Relaxed crystal structures

LiLuGa4 (P-6m2), relaxed in r2SCAN:
{"group": "P-6m2", "cell": {"a": 4.265, "c": 6.797}, "sites": [["Li", "1a", 0, 0, 0], ["Lu", "1b", 0, 0, 0.5], ["Ga", "2h", "1/3", "2/3", 0.1922], ["Ga", "2i", "2/3", "1/3", 0.2848]]}

Li2IrGa (F-43m), relaxed in r2SCAN:
{"group": "F-43m", "cell": {"a": 5.939}, "sites": [["Ir", "4a", 0, 0, 0], ["Li", "4b", 0.5, 0.5, 0.5], ["Ga", "4c", 0.25, 0.25, 0.25], ["Li", "4d", 0.75, 0.75, 0.75]]}

LiCoGa2 (Fm-3m), relaxed in r2SCAN:
{"group": "Fm-3m", "cell": {"a": 5.807}, "sites": [["Li", "4b", 0.5, 0.5, 0.5], ["Co", "4a", 0, 0, 0], ["Ga", "8c", 0.25, 0.25, 0.25]]}

Li2NiGa2 (R-3m), relaxed in r2SCAN:
{"group": "R-3m", "cell": {"a": 4.086, "c": 13.452}, "sites": [["Ni", "3a", 0, 0, 0], ["Li", "6c", 0, 0, 0.1952], ["Ga", "6c", 0, 0, 0.3898]]}

Li2NiGa (F-43m), relaxed in r2SCAN:
{"group": "F-43m", "cell": {"a": 5.829}, "sites": [["Ni", "4a", 0, 0, 0], ["Li", "4b", 0.5, 0.5, 0.5], ["Ga", "4c", 0.25, 0.25, 0.25], ["Li", "4d", 0.75, 0.75, 0.75]]}

Li3Ni2Ga3 (Pn-3m), relaxed in r2SCAN:
{"group": "Pn-3m", "origin": 1, "cell": {"a": 5.833}, "sites": [["Li", "2a", 0, 0, 0], ["Ni", "4b", 0.25, 0.25, 0.25], ["Li", "4c", 0.75, 0.75, 0.75], ["Ga", "6d", 0, 0.5, 0.5]]}

Li5Ni3Ga4 (P-3m1), relaxed in r2SCAN:
{"group": "P-3m1", "cell": {"a": 4.123, "c": 10.118}, "sites": [["Ni", "1a", 0, 0, 0], ["Li", "1b", 0, 0, 0.5], ["Li", "2c", 0, 0, 0.2497], ["Ga", "2d", "1/3", "2/3", 0.0863], ["Ni", "2d", "1/3", "2/3", 0.3406], ["Ga", "2d", "1/3", "2/3", 0.5859], ["Li", "2d", "1/3", "2/3", 0.8318]]}

Li3NiGa2 (Imm2), relaxed in r2SCAN:
{"group": "Imm2", "cell": {"a": 12.623, "b": 4.182, "c": 5.975}, "sites": [["Ga", "2a", 0, 0, 0], ["Ni", "4c", 0.3325, 0, -0.0008], ["Ga", "2b", 0, 0.5, 0.2774], ["Ga", "4c", 0.1778, 0, 0.7335], ["Li", "2a", 0, 0, 0.5091], ["Li", "4c", 0.3408, 0, 0.4932], ["Li", "2b", 0, 0.5, 0.7345], ["Li", "4c", 0.1706, 0, 0.2571]]}

Li3CoNiGa3 (R3m), relaxed in r2SCAN:
{"group": "R3m", "cell": {"a": 4.116, "c": 20.345}, "sites": [["Co", "3a", 0, 0, 0], ["Li", "3a", 0, 0, 0.128], ["Li", "3a", 0, 0, 0.2544], ["Ga", "3a", 0, 0, 0.382], ["Ni", "3a", 0, 0, 0.5098], ["Ga", "3a", 0, 0, 0.6322], ["Li", "3a", 0, 0, 0.7558], ["Ga", "3a", 0, 0, 0.8777]]}

Li3CoNiGa3 (R3m), no spin, relaxed in r2SCAN:
{"group": "R3m", "cell": {"a": 4.104, "c": 20.342}, "sites": [["Co", "3a", 0, 0, 0], ["Li", "3a", 0, 0, 0.1279], ["Li", "3a", 0, 0, 0.255], ["Ga", "3a", 0, 0, 0.3816], ["Ni", "3a", 0, 0, 0.51], ["Ga", "3a", 0, 0, 0.6329], ["Li", "3a", 0, 0, 0.7561], ["Ga", "3a", 0, 0, 0.8784]]}

LiPtGa2 (Fm-3m), relaxed in r2SCAN:
{"group": "Fm-3m", "cell": {"a": 6.103}, "sites": [["Li", "4b", 0.5, 0.5, 0.5], ["Pt", "4a", 0, 0, 0], ["Ga", "8c", 0.25, 0.25, 0.25]]}
